Relaxed structures: amorphous SiO2/HfO2 with an oxide layer of 75% Cs and 25% Dy

Each slab has the added oxide between SiO2 below and HfO2 above. Learned potentials melted, quenched and relaxed it. DFT then relaxed only its middle, for up to 12 steps.

A slab (Cs6Dy2Hf24O102Si24), relaxed in r2SCAN:
158
Lattice="10.5 0 0 0 10.5 0 0 0 30" pbc="T T F"
O 6.786 10.088 5.138
O 9.535 0.22 5.343
O 4.285 0.281 5.331
O 1.712 0.873 5.266
O 4.627 8.132 5.397
O 4.343 5.45 5.645
O 7.779 2.079 5.697
O 3.583 2.873 5.69
O 2.183 6.984 5.713
Si 5.308 9.598 5.749
Si 8.001 0.454 5.876
Si 3.167 1.306 5.899
O 9.868 6.897 6.022
Si 0.483 0.132 6.078
Si 3.774 6.914 6.109
O 8.024 4.979 6.289
O 0.832 9.074 6.351
Si 4.42 4.039 6.473
Si 0.841 7.464 6.5
Si 7.532 3.424 6.621
O 5.934 3.531 6.679
Si 8.569 6.41 6.912
O 7.524 7.674 7.154
O 5.565 9.463 7.346
O 7.997 10.326 7.405
O 0.487 0.898 7.525
O 3.092 1.121 7.504
O 3.866 6.94 7.753
Si 7.041 9.083 7.907
O 8.294 2.97 7.972
O 3.903 4.361 7.987
O 1.005 6.893 8.024
O 9.058 6.115 8.422
Si 1.804 0.98 8.469
Si 3.947 5.738 8.86
Si 10.406 6.649 9.231
O 5.483 6.051 9.303
O 1.638 10.075 9.275
O 7.089 8.983 9.473
O 1.94 2.089 9.625
Si 8.121 3.158 9.581
O 7.463 4.595 9.925
O 10.485 8.11 9.944
O 3.164 5.506 10.257
O 9.464 2.986 10.525
O 0.147 5.652 10.482
Si 6.441 5.655 10.524
Si 1.081 9.184 10.499
O 7.301 2.079 10.556
O 4.092 3.044 10.744
O 3.771 0.497 10.874
Si 2.962 1.885 10.87
Si 6.79 8.563 10.988
O 7.113 6.977 11.15
O 2.488 8.719 11.211
Si 3.934 4.527 11.336
O 5.224 8.82 11.324
O 0.13 9.949 11.584
Si 8.478 2.39 11.734
O 5.423 5.074 11.679
Si 3.806 9.595 11.732
O 7.869 9.354 11.887
Si 0.173 5.629 12.133
O 2.182 2.075 12.276
Si 9.248 10.013 12.461
O 8.953 1.103 12.57
O 0.545 4.102 12.601
O 3.141 4.445 12.724
O 7.957 3.439 12.813
O 1.202 6.676 12.826
O 9.284 5.97 12.922
Si 1.899 3.431 13.191
O 3.804 9.803 13.293
Cs 5.42 1.909 13.625
Cs 4.032 6.931 13.771
O 9.517 9.393 13.914
Hf 8.318 4.653 14.414
Dy 10.418 7.489 14.371
O 1.969 3.123 14.714
Cs 1.662 0.338 14.861
O 6.564 4.925 15.211
O 9.336 6.063 15.587
O 8.491 3.239 15.734
O 0.648 8.015 16.451
Cs 8.655 0.484 16.744
O 5.774 2.018 16.768
Cs 5.67 7.644 16.796
Hf 6.834 3.715 16.926
Cs 2.31 4.735 17.081
Hf 9.701 6.817 17.48
O 2.575 0.461 17.925
O 5.734 4.957 18.03
Hf 4.545 1.144 18.092
O 7.889 6.614 18.128
O 3.205 7.257 18.349
O 4.938 9.737 18.444
O 8.072 3.507 18.524
Dy 1.655 8.802 18.461
O 3.491 2.772 18.764
O 0.017 5.701 18.793
O 9.957 8.319 18.893
O 0.398 2.966 19.427
Hf 1.805 1.619 19.496
O 0.538 0.064 19.598
Hf 6.83 5.686 19.563
O 7.437 9.918 19.619
O 5.342 1.267 19.943
O 5.675 7.24 19.956
Hf 9.129 3.289 20.16
Hf 3.614 6.901 20.215
Hf 5.545 9.722 20.303
O 1.524 7.477 20.376
Hf 9.239 10.053 20.391
O 6.249 4.051 20.531
Hf 10.19 6.86 20.486
Hf 4.516 3.217 20.554
O 8.722 5.201 20.821
O 8.715 1.486 20.922
O 3.44 4.931 20.871
O 3.742 8.754 20.914
O 2.991 1.649 21.033
O 8.817 8.253 21.096
O 4.68 3.218 22.626
O 9.931 3.214 22.622
O 4.681 6.717 22.625
O 9.93 6.713 22.623
O 4.68 10.215 22.625
O 9.93 10.212 22.623
O 2.152 3.214 22.821
O 7.403 3.213 22.82
O 2.152 6.716 22.82
O 7.401 6.713 22.818
O 2.152 10.216 22.821
O 7.401 10.214 22.818
Hf 3.264 1.465 23.109
Hf 8.515 1.464 23.105
Hf 3.265 4.967 23.109
Hf 8.516 4.964 23.105
Hf 3.266 8.466 23.108
Hf 8.515 8.464 23.106
Hf 0.678 3.213 24.209
Hf 5.93 3.214 24.21
Hf 0.677 6.713 24.208
Hf 5.928 6.713 24.209
Hf 0.679 10.213 24.209
Hf 5.929 10.213 24.21
O 1.823 1.463 24.633
O 4.631 1.467 24.583
O 7.073 1.463 24.631
O 9.88 1.466 24.58
O 1.822 4.964 24.631
O 4.631 4.97 24.585
O 7.073 4.963 24.631
O 9.881 4.965 24.581
O 1.823 8.464 24.633
O 4.632 8.466 24.584
O 7.074 8.463 24.629
O 9.881 8.464 24.581

A slab (Cs6Dy2Hf24O102Si24), relaxed in r2SCAN:
158
Lattice="10.5 0 0 0 10.5 0 0 0 30" pbc="T T F"
O 10.209 9.089 5.237
O 7.659 10.104 5.227
O 9.969 1.146 5.324
O 5.818 1.536 5.342
O 5.078 9.391 5.302
O 4.571 6.675 5.418
O 2.568 8.235 5.437
O 1.618 2.688 5.587
Si 6.171 0 5.803
O 4.926 4.071 5.789
O 2.42 5.132 5.828
Si 9.177 10.267 5.757
Si 4.148 8.184 5.891
O 7.561 3.459 5.976
Si 1.2 8.951 5.951
O 1.77 10.483 5.963
Si 0.911 1.338 6.093
Si 6.017 2.934 6.181
Si 4.015 5.354 6.206
Si 1.333 4.062 6.422
O 10.188 4.301 6.429
Si 8.727 3.839 7.066
O 0.701 8.116 7.255
O 6.209 0.022 7.433
O 9.097 10.41 7.397
O 4.386 8.223 7.514
O 0.667 1.459 7.693
O 5.759 2.565 7.752
O 4.184 5.686 7.815
O 1.819 3.884 7.943
O 8.077 5.046 7.927
O 8.884 2.545 8.039
Si 9.695 1.157 8.283
Si 5.887 1.155 8.543
Si 4.749 7.035 8.574
O 6.361 6.863 8.784
Si 0.97 7.788 8.79
O 1.33 6.219 8.984
Si 7.283 5.582 9.201
O 2.147 8.871 9.196
O 4.506 0.863 9.328
Si 1.929 4.684 9.395
O 7.039 1.277 9.677
O 9.764 0.653 9.795
O 10.294 8.068 9.891
O 4.203 7.556 10.05
O 0.929 3.667 10.306
O 3.223 4.817 10.251
O 6.298 4.777 10.274
O 8.49 5.589 10.336
Si 2.997 8.568 10.528
Si 4.106 0.901 10.897
O 2.86 1.849 11.206
Si 7.05 1.634 11.264
O 3.714 9.84 11.257
Si 9.807 0.576 11.406
Si 7.544 4.697 11.38
Si 1.506 2.766 11.522
Si 0.213 8.125 11.478
O 1.872 7.967 11.581
Cs 7.014 8.425 11.571
O 5.508 1.269 11.739
O 7.562 3.108 11.687
O 8.225 0.687 11.896
O 0.322 1.691 11.922
O 10.283 9.625 11.943
O 9.881 7.071 12.338
O 7.636 5.582 12.733
O 1.833 3.562 12.881
Cs 3.721 5.719 12.903
O 9.942 4.548 13.22
Si 9.181 5.963 13.379
Si 0.784 4.059 14.108
Cs 2.645 0.474 14.538
O 1.387 5.361 14.811
O 9.014 6.586 14.805
O 0.503 2.836 15.057
O 1.602 8.018 16.246
Cs 6.64 2.788 16.361
Dy 0.08 6.414 16.378
O 0.962 0.439 16.595
Cs 6.388 9.109 16.65
O 4.242 0.98 16.826
Dy 0.304 2.416 17.208
O 8.887 1.406 17.324
Cs 3.703 4.863 17.506
Hf 0.928 9.296 17.509
O 9.943 4.623 17.559
O 9.733 8.121 17.599
Hf 3.898 1.201 18.684
O 2.168 2.52 18.723
O 5.058 2.762 18.794
O 5.314 6.909 18.791
O 2.33 6.789 18.968
O 2.327 9.663 18.967
O 4.885 9.813 19.012
O 7.603 2.992 19.117
O 7.578 9.838 19.102
Hf 8.66 1.15 19.241
O 8.084 6.399 19.182
Hf 8.944 4.515 19.38
Hf 3.902 8.114 19.473
Hf 8.899 8.272 19.491
O 10.185 10.184 19.452
O 10.127 2.526 19.615
O 0.119 4.866 20.376
Hf 1.387 3.007 20.538
Hf 6.1 2.993 20.564
Hf 6.36 6.39 20.566
O 0.055 7.927 20.552
O 5.253 4.775 20.651
Hf 1.422 6.346 20.658
Hf 1.234 9.774 20.697
Hf 6.183 9.982 20.694
O 5.058 1.169 20.752
O 5.165 8.134 21.028
O 2.071 1.117 21.064
O 7.653 1.103 21.085
O 2.494 4.618 21.112
O 7.764 4.664 21.113
O 7.706 8.193 21.132
O 2.529 8.198 21.154
O 1.254 2.899 22.768
O 6.504 2.902 22.772
O 1.259 6.402 22.771
O 6.507 6.4 22.771
O 1.256 9.904 22.771
O 6.507 9.903 22.773
O 3.782 2.902 22.97
O 9.033 2.9 22.968
O 3.786 6.4 22.969
O 9.035 6.401 22.966
O 3.785 9.902 22.969
O 9.034 9.901 22.975
Hf 2.671 1.15 23.254
Hf 7.922 1.151 23.258
Hf 2.672 4.651 23.255
Hf 7.921 4.651 23.255
Hf 2.673 8.151 23.255
Hf 7.923 8.15 23.256
Hf 0.008 2.899 24.355
Hf 5.257 2.901 24.359
Hf 0.008 6.399 24.356
Hf 5.259 6.399 24.358
Hf 0.011 9.9 24.359
Hf 5.259 9.901 24.358
O 1.307 1.152 24.728
O 6.555 1.152 24.73
O 6.554 4.65 24.728
O 1.304 4.65 24.726
O 6.556 8.149 24.729
O 1.306 8.152 24.727
O 4.114 1.151 24.781
O 9.365 1.153 24.783
O 4.112 4.651 24.784
O 9.363 4.651 24.779
O 9.364 8.148 24.782
O 4.115 8.152 24.78

A slab (Cs6Dy2Hf24O102Si24), relaxed in r2SCAN:
158
Lattice="10.5 0 0 0 10.5 0 0 0 31" pbc="T T F"
O 7.376 3.233 5.383
O 6.539 0.26 5.791
Si 7.037 1.801 6.168
O 9.09 5.178 6.284
O 6.461 5.6 6.337
Si 7.638 4.477 6.424
O 8.537 1.467 6.696
O 4.227 7.091 6.797
O 10.352 9.984 6.753
O 5.668 2.308 6.908
O 6.605 8.215 6.856
O 0.634 2.072 6.976
O 10.481 7.232 7.011
Si 6.073 9.755 7.008
O 4.453 9.65 7.145
Si 5.798 6.813 7.166
Si 9.944 0.983 7.283
O 2.06 8.692 7.278
O 3.15 3.108 7.373
O 0.946 4.693 7.385
Si 10.15 5.696 7.409
Si 0.469 8.68 7.529
Si 3.575 8.362 7.615
Si 1.544 3.213 7.714
O 7.687 3.846 7.922
Si 4.573 2.698 8.034
O 6.627 10.364 8.424
O 5.784 6.479 8.774
O 9.738 0.863 8.883
O 5.279 3.87 8.949
O 9.519 5.755 8.902
O 4.537 1.378 8.99
O 0.088 8.867 9.111
O 3.736 7.984 9.204
O 1.504 2.949 9.302
Si 6.876 3.673 9.307
Si 5.978 0.838 9.555
O 6.948 2.118 9.806
Si 4.726 6.925 9.905
Si 10.367 10.313 9.911
O 1.298 0.475 10.386
O 7.65 4.544 10.403
Si 8.998 5.485 10.419
O 3.825 5.752 10.567
Si 1.668 2.051 10.682
O 5.8 10.469 10.885
O 5.527 7.678 11.062
O 9.366 10.143 11.122
O 10.268 4.908 11.188
O 8.506 6.75 11.27
O 3.111 2.1 11.455
O 0.683 2.645 11.803
Si 3.579 5.346 12.13
Cs 1.096 8.012 12.207
Si 0.537 4.168 12.427
O 2.038 4.965 12.394
Si 5.972 0.115 12.485
O 4.528 4.06 12.459
O 7.872 8.712 12.616
Si 5.351 7.646 12.662
Si 8.787 10.039 12.665
Si 3.985 2.534 12.768
Si 8.126 7.139 12.829
O 7.495 0.566 12.877
O 5.155 1.438 12.924
O 3.984 6.74 12.958
O 5.296 9.228 13.147
O 6.551 6.736 13.26
O 9.96 10.002 13.681
O 10.373 4.129 13.823
O 9.103 6.722 13.96
Cs 7.386 3.646 14.059
O 3.342 2.586 14.24
Cs 0.572 1.59 14.984
Si 3.579 3.405 15.703
Cs 0.808 6.38 15.699
O 4.917 4.304 15.793
O 2.142 4.039 15.978
Cs 7.33 7.449 16.399
O 7.097 2.852 16.933
O 3.818 2.4 16.999
Hf 5.545 3.71 17.796
O 0.033 1.838 17.887
Dy 8.851 3.319 18.05
Cs 3.522 10.213 17.957
Dy 1.883 3.35 18.092
O 0.081 4.839 18.189
O 6.917 5.221 18.293
O 3.676 4.821 18.423
O 5.823 2.41 19.488
Hf 0.097 0.791 19.647
O 1.235 9.591 19.628
O 1.89 1.734 19.7
O 8.669 1.877 19.715
O 5.607 9.889 19.742
O 8.696 9.897 19.869
O 8.773 4.338 20.006
O 1.778 4.26 20.115
Hf 0.055 5.461 20.139
Hf 7.033 0.704 20.207
Hf 3.399 5.62 20.223
Hf 7.211 5.679 20.274
O 9.115 6.907 20.33
O 5.324 4.96 20.381
O 3.908 7.57 20.405
O 1.518 6.774 20.643
O 6.783 7.439 21.123
Hf 1.816 8.664 21.263
Hf 5.215 8.766 21.331
Hf 8.656 8.59 21.368
O 0.06 1.815 21.48
Hf 2.002 2.769 21.499
Hf 5.319 3.171 21.455
O 3.781 1.965 21.575
Hf 8.844 3.003 21.557
O 7.019 1.95 21.776
O 10.413 4.457 21.939
O 10.498 9.342 21.937
O 3.459 9.646 21.948
O 7.044 9.847 21.918
O 3.472 4.471 21.955
O 7.188 4.486 21.957
O 1.778 3.253 23.592
O 5.272 3.254 23.591
O 8.775 3.259 23.586
O 1.772 8.505 23.589
O 5.281 8.506 23.587
O 8.771 8.507 23.589
O 1.774 0.529 23.789
O 5.277 0.53 23.782
O 8.775 0.534 23.773
O 1.777 5.779 23.784
O 5.275 5.781 23.78
O 8.774 5.782 23.782
Hf 0.025 4.668 24.072
Hf 3.526 4.664 24.077
Hf 7.024 4.666 24.072
Hf 0.022 9.917 24.073
Hf 3.524 9.917 24.072
Hf 7.027 9.914 24.071
Hf 1.775 2.002 25.176
Hf 5.277 1.999 25.174
Hf 8.775 2.001 25.168
Hf 1.775 7.251 25.172
Hf 5.276 7.251 25.172
Hf 8.774 7.251 25.173
O 0.023 3.294 25.543
O 7.023 3.291 25.542
O 0.02 8.544 25.544
O 3.525 8.544 25.541
O 7.024 8.543 25.547
O 7.029 0.85 25.597
O 0.02 0.853 25.599
O 3.527 0.852 25.6
O 3.524 3.292 25.55
O 0.025 6.102 25.598
O 3.527 6.103 25.6
O 7.024 6.1 25.599

A slab (Cs6Dy2Hf24O102Si24), relaxed in r2SCAN:
158
Lattice="10.5 0 0 0 10.5 0 0 0 30" pbc="T T F"
O 6.931 1.698 5.093
O 6.355 4.455 5.323
O 7.755 9.486 5.318
O 8.863 3.273 5.442
O 6.727 7.056 5.593
Si 7.271 3.165 5.737
O 9.401 7.14 5.68
Si 6.895 0.259 5.895
O 0.881 2.665 5.93
O 5.298 10.439 5.897
O 4.234 6.1 6.008
Si 8.002 7.991 5.979
Si 5.842 5.8 6.138
O 1.516 6.285 6.146
O 3.029 1.208 6.515
O 3.01 3.944 6.538
Si 10.006 3.238 6.58
Si 2.876 5.554 6.731
Si 10.464 6.344 6.687
Si 2.219 2.569 6.849
O 10.113 4.796 7.025
Si 4.367 0.51 7.101
O 7.133 3.147 7.35
O 7.339 0.576 7.454
O 8.03 8.326 7.564
O 6.109 5.636 7.725
O 9.803 2.257 7.898
O 5.075 1.674 8.003
O 10.271 7.116 8.11
O 4.183 9.731 8.063
Si 6.678 1.872 8.221
O 2.779 5.827 8.331
O 1.797 2.549 8.429
Si 8.895 7.682 8.769
Si 0.343 2.322 9.149
Si 6.465 5.697 9.277
O 7.878 6.496 9.411
O 7.341 1.869 9.669
Si 3.505 6.526 9.659
O 3.481 8.114 9.655
Si 4.071 9.606 9.661
O 5.083 6.248 9.942
O 6.501 4.253 9.987
O 9.075 8.68 10.002
O 0.382 1.042 10.145
O 10.335 3.543 10.089
O 5.415 10.076 10.458
O 2.92 10.427 10.459
Si 6.901 2.932 10.805
O 0.835 8.134 11.018
O 2.691 6.216 11.06
Si 9.83 8.592 11.426
O 5.69 2.187 11.571
Si 9.739 3.583 11.601
O 8.133 3.373 11.737
Si 0.279 0.858 11.766
Si 5.716 0.504 11.86
Si 1.943 7.397 11.937
O 9.836 10.082 12.061
Si 2.945 10.203 12.078
O 10.165 4.999 12.159
O 10.331 2.284 12.403
O 2.931 8.601 12.44
O 9.296 7.502 12.51
O 6.981 0.072 12.628
O 1.652 0.529 12.577
O 4.281 0.341 12.701
O 1.207 6.716 13.209
Si 10.106 6.222 13.258
Cs 3.331 4.215 13.568
Cs 6.189 7.93 13.572
O 9.48 5.709 14.582
Cs 7.115 3.074 14.812
Cs 9.672 9.791 15.374
O 4.635 4.267 15.908
O 7.568 7.147 15.991
O 3.922 7.708 16.026
O 0.487 6.978 16.369
O 6.5 9.952 16.435
Cs 4.082 1.041 16.468
Cs 1.135 3.576 16.805
Hf 9.118 6.314 16.767
O 8.777 4.279 16.912
Dy 5.822 7.944 17.026
Hf 2.235 7.612 17.053
O 1.89 9.625 17.076
O 8.313 1.611 17.384
Hf 4.588 4.713 17.791
Si 8.235 3.151 17.963
O 8.789 8.898 17.965
O 2.982 5.936 18.127
Hf 7.376 10.398 18.11
O 6.643 3.486 18.247
O 5.921 6.228 18.337
O 3.578 3.133 18.412
O 1.627 1.528 18.754
O 9.315 6.423 18.803
O 1.962 8.002 19.038
O 5.955 9.023 19.031
Hf 1.833 10.077 19.031
O 6 1.144 19.197
O 9.272 3.081 19.227
Hf 9.274 8.333 19.844
O 1.497 4.589 20.047
O 0.088 9.973 20.033
O 3.554 10.183 19.971
Hf 2.467 2.79 20.067
O 4.739 4.691 20.112
O 8.105 10.141 20.133
Hf 6.041 3.103 20.219
Hf 2.373 6.424 20.226
Hf 6.025 6.301 20.341
Hf 9.438 1.216 20.46
Dy 9.584 5.033 20.5
Hf 5.39 10.296 20.47
O 7.324 4.736 20.562
O 4.268 2.162 20.938
O 0.466 7.115 20.87
O 4.18 7.233 20.877
O 7.721 7.449 20.871
O 7.669 2.107 21.004
O 0.616 2.198 20.992
O 2.398 0.779 22.543
O 5.901 0.78 22.542
O 9.396 0.774 22.54
O 2.392 6.028 22.541
O 5.899 6.03 22.538
O 9.402 6.023 22.539
O 2.399 3.304 22.732
O 5.898 3.306 22.729
O 9.398 3.299 22.735
O 2.398 8.554 22.732
O 5.898 8.556 22.73
O 9.4 8.551 22.732
Hf 0.648 2.186 23.024
Hf 4.148 2.189 23.024
Hf 7.647 2.186 23.025
Hf 0.648 7.434 23.025
Hf 4.147 7.44 23.021
Hf 7.647 7.438 23.02
Hf 2.398 4.772 24.123
Hf 5.898 4.773 24.12
Hf 9.398 4.771 24.123
Hf 2.398 10.021 24.125
Hf 5.899 10.023 24.123
Hf 9.398 10.02 24.123
O 0.646 0.811 24.495
O 4.148 0.814 24.495
O 7.649 0.813 24.499
O 0.649 3.621 24.55
O 4.149 3.623 24.549
O 7.645 3.624 24.55
O 0.645 6.062 24.5
O 4.146 6.064 24.491
O 7.647 6.065 24.491
O 7.647 8.872 24.546
O 0.649 8.87 24.551
O 4.149 8.872 24.551

A slab (Cs6Dy2Hf24O102Si24), relaxed in r2SCAN:
158
Lattice="10.5 0 0 0 10.5 0 0 0 30" pbc="T T F"
O 0.493 5.216 5.023
O 2.573 7.153 5.211
O 10.473 7.84 5.466
O 10.097 2.412 5.626
Si 1.056 6.641 5.648
O 5.292 7.533 5.73
O 3.752 9.564 5.763
O 7.954 8.522 5.876
Si 0.107 3.94 6.015
O 7.368 5.939 6.09
Si 3.743 7.962 6.063
O 5.491 1.182 6.229
Si 6.806 7.455 6.346
Si 9.496 8.738 6.418
O 10.063 10.273 6.353
O 2.925 1.389 6.502
Si 4.159 0.345 6.655
Si 9.605 1.288 6.734
O 1.523 3.655 6.719
O 8.011 1.134 6.763
O 6.892 3.44 6.883
O 9.396 4.462 6.952
Si 7.82 4.749 7.116
Si 6.64 1.864 7.16
O 1.114 6.364 7.24
Si 2.595 2.684 7.392
O 3.295 7.754 7.627
O 3.906 3.559 7.711
O 6.683 7.696 7.958
O 9.544 8.254 7.979
O 10.08 1.79 8.229
O 5.128 5.672 8.179
O 4.412 10.347 8.191
Si 2.109 6.927 8.372
O 7.615 5.301 8.634
O 6.284 1.548 8.726
O 2.072 2.208 8.828
Si 4.027 4.717 8.832
Si 6.416 6.373 8.842
O 2.715 5.6 9.037
Si 5.302 0.43 9.367
Si 0.541 2.484 9.361
O 1.159 7.617 9.444
Si 10.34 8.549 9.397
O 0.228 4.044 9.722
O 0.601 9.969 9.693
O 6.064 9.808 10.229
O 4.313 1.241 10.312
O 4.271 4.105 10.37
O 6.266 6.71 10.359
O 9.271 8.376 10.607
O 0.225 1.684 10.743
Si 0.837 0.239 11.114
Cs 7.513 2.96 11.206
Si 0.684 4.572 11.266
O 1.874 3.447 11.502
O 1.514 5.954 11.526
O 2.357 0.311 11.741
O 4.056 6.898 11.669
Si 3.861 0.944 11.819
Si 3.432 3.758 11.787
Si 5.66 6.735 11.871
Si 6.256 9.651 11.851
Si 9.118 9.081 12.107
O 7.8 10.113 12.122
O 9.857 4.569 12.152
O 10.422 10.069 12.263
O 6.143 8.186 12.443
O 5.035 0.041 12.506
O 3.97 2.392 12.517
Si 2.764 6.353 12.565
O 6.457 5.612 12.675
O 3.454 4.871 12.94
O 9.062 8.004 13.248
Dy 8.562 5.907 13.327
O 2.342 7.23 13.771
Cs 1.834 9.782 14.924
O 8.524 5.259 15.268
Cs 8.921 2.21 16.43
Cs 3.464 2.535 16.428
Cs 8.801 8.799 16.437
Cs 3.36 6.73 16.558
Hf 7.105 5.352 16.69
O 6.195 7.015 16.677
O 5.989 3.794 16.924
O 0.553 0.316 17.018
O 7.473 5.364 18.603
O 7.279 1.929 18.842
O 2.027 2.228 18.814
O 2.033 8.822 18.767
O 7.342 9.298 18.795
O 4.757 1.981 18.925
O 4.814 5.412 18.924
O 2.059 5.527 18.873
O 4.735 9.241 18.88
Hf 0.769 0.255 18.951
O 10.027 2.179 18.96
O 10.085 5.542 18.961
Dy 6.037 7.4 18.998
O 10.04 8.903 18.961
Hf 6.016 3.687 19.155
Hf 6.071 0.304 19.406
Hf 0.849 3.821 19.426
Hf 0.842 7.253 19.419
O 2.272 0.273 20.439
Hf 3.357 2.023 20.437
Hf 8.652 2.02 20.446
Hf 8.649 5.536 20.431
Hf 3.389 9.029 20.393
Hf 8.645 9.068 20.434
Hf 3.489 5.541 20.456
O 7.596 7.262 20.496
O 7.497 3.804 20.583
O 7.471 0.301 20.844
O 10.004 0.292 20.779
O 2.263 3.806 20.816
O 2.256 7.261 20.794
O 4.742 7.301 20.849
O 4.787 3.739 20.866
O 10.019 3.802 20.949
O 4.744 0.301 20.953
O 10.046 7.261 20.959
O 3.618 2.035 22.577
O 8.868 2.033 22.573
O 3.618 5.539 22.579
O 8.87 5.534 22.569
O 3.617 9.035 22.58
O 8.867 9.033 22.57
O 0.898 2.032 22.777
O 6.148 2.031 22.763
O 0.899 5.531 22.773
O 6.148 5.532 22.765
O 0.898 9.034 22.775
O 6.145 9.03 22.771
Hf 5.033 0.282 23.057
Hf 10.284 0.281 23.058
Hf 5.033 3.781 23.055
Hf 10.285 3.781 23.058
Hf 5.031 7.279 23.062
Hf 10.286 7.282 23.055
Hf 2.372 2.032 24.165
Hf 7.619 2.03 24.155
Hf 2.37 5.532 24.166
Hf 7.621 5.529 24.154
Hf 2.37 9.032 24.167
Hf 7.622 9.028 24.156
O 3.67 0.284 24.535
O 8.917 0.278 24.529
O 3.668 3.785 24.531
O 8.916 3.784 24.529
O 3.668 7.282 24.541
O 8.917 7.279 24.526
O 1.226 0.282 24.59
O 6.476 0.283 24.579
O 1.225 3.782 24.59
O 6.475 3.779 24.578
O 1.225 7.282 24.586
O 6.475 7.277 24.584

A slab (Cs6Dy2Hf24O102Si24), relaxed in r2SCAN:
158
Lattice="10.5 0 0 0 10.5 0 0 0 30" pbc="T T F"
O 1.396 0.926 5.153
O 4.021 1.155 5.194
O 2.792 8.955 5.2
O 6.609 2.054 5.348
O 0.823 3.657 5.458
Si 2.76 0.124 5.613
O 9.337 1.757 5.6
O 4.261 6.503 5.65
O 4.731 3.863 5.723
Si 0.438 2.083 5.843
Si 5.057 2.26 5.881
O 1.676 6.366 6.047
Si 2.963 7.455 6.03
O 9.622 5.495 6.259
Si 7.914 2.068 6.353
Si 0.707 5.04 6.397
Si 5.08 5.308 6.448
O 6.716 5.609 6.461
Si 8.201 5.135 7.03
O 8.079 3.522 7.057
O 2.84 0.066 7.232
O 0.707 1.94 7.425
O 7.493 1.018 7.544
O 5.08 1.998 7.494
O 3.342 8.028 7.507
O 5.368 9.921 7.807
O 1.086 4.467 7.909
O 4.499 5.243 7.977
Si 3.788 9.513 8.001
Si 6.01 0.874 8.223
O 8.447 5.785 8.487
Si 0.792 3.009 8.628
O 8.6 8.426 9.221
O 9.793 2.79 9.258
Si 5.121 5.287 9.475
O 6.12 3.994 9.587
O 5.816 6.739 9.636
Si 8.792 6.838 9.63
O 3.487 9.765 9.574
O 6.074 1.254 9.766
O 1.759 2.809 9.928
O 10.394 6.734 10.005
O 8.849 0.39 10.314
Si 9.245 1.948 10.523
Si 6.361 2.677 10.492
Si 8.569 9.317 10.593
O 4.104 5.125 10.755
O 7.904 2.702 10.984
O 7.873 6.623 10.95
O 1.991 8.261 10.964
Si 3.411 9.089 11.042
Si 6.268 7.433 11.091
Si 0.513 7.672 11.181
O 4.74 8.247 11.321
O 7.133 8.929 11.304
Si 1.365 2.852 11.529
O 9.898 8.854 11.469
O 10.37 2.173 11.682
O 5.458 2.655 11.78
O 1.343 4.372 12.072
Si 4.387 5.501 12.325
O 3.298 10.121 12.309
O 5.803 6.357 12.368
O 2.325 1.993 12.457
O 0.545 6.789 12.537
O 3.069 6.258 12.931
Cs 8.613 4.704 12.982
Si 1.545 5.621 13.132
Si 3.069 0.872 13.36
Si 5.38 2.863 13.391
O 4.497 4.271 13.389
O 4.482 1.554 13.84
O 6.696 2.992 14.224
Cs 5.216 8.683 14.375
Cs 0.112 8.908 14.478
O 1.123 5.345 14.617
O 2.373 0.377 14.708
Cs 3.54 5.37 16.222
Cs 6.303 1.058 16.412
Cs 9.428 5.17 16.551
Dy 2.669 0.505 16.999
O 4.253 9.256 17.074
O 8.382 9.389 17.13
O 0.835 9.704 17.076
O 3.955 2.401 17.436
Hf 9.715 0.318 17.518
O 0.881 1.83 17.871
O 8.548 1.946 18.035
O 6.23 7.263 18.747
O 9.619 7.118 18.819
O 2.894 7.241 18.844
O 6.271 4.487 18.943
Hf 4.488 8.572 18.884
O 2.661 4.553 18.972
Hf 4.435 3.304 19.096
Dy 1.018 8.401 19.083
Hf 7.924 8.378 19.073
O 6.297 9.767 19.103
O 2.766 9.954 19.077
O 9.757 4.188 19.221
O 9.693 9.867 19.221
Hf 1.152 3.186 19.412
Hf 7.804 3.16 19.48
O 5.937 2.041 19.643
O 3.052 2.227 20.069
Hf 6.179 5.919 20.535
Hf 9.732 5.819 20.562
Hf 2.804 5.928 20.564
Hf 6.338 0.403 20.704
O 0.721 1.688 20.679
O 0.981 6.882 20.697
O 7.951 6.971 20.68
O 4.537 7.087 20.749
Hf 2.569 0.46 20.761
O 8.107 1.706 20.847
Hf 9.681 0.486 20.853
O 4.494 4.51 21.013
O 1.03 4.413 21.125
O 7.93 4.461 21.102
O 7.97 9.63 21.112
O 0.959 9.676 21.15
O 4.467 10.047 21.089
O 2.732 0.369 22.798
O 6.221 0.37 22.799
O 9.722 0.369 22.796
O 2.73 5.618 22.797
O 6.224 5.62 22.797
O 9.726 5.621 22.796
O 2.728 3.088 22.987
O 6.23 3.09 22.989
O 9.726 3.09 22.985
O 2.725 8.34 22.997
O 6.22 8.339 22.998
O 9.722 8.341 23
Hf 0.978 4.204 23.274
Hf 4.478 4.206 23.274
Hf 7.978 4.204 23.276
Hf 0.974 9.451 23.28
Hf 4.473 9.456 23.286
Hf 7.97 9.453 23.283
Hf 2.726 1.617 24.381
Hf 6.226 1.618 24.383
Hf 9.724 1.617 24.379
Hf 2.724 6.864 24.386
Hf 6.22 6.864 24.387
Hf 9.723 6.863 24.386
O 0.974 0.318 24.753
O 4.474 0.321 24.762
O 7.971 0.318 24.755
O 0.975 2.76 24.799
O 4.477 2.764 24.8
O 7.979 2.762 24.805
O 0.974 5.564 24.752
O 4.475 5.566 24.756
O 7.974 5.566 24.754
O 0.974 8.007 24.808
O 4.471 8.011 24.814
O 7.97 8.008 24.81
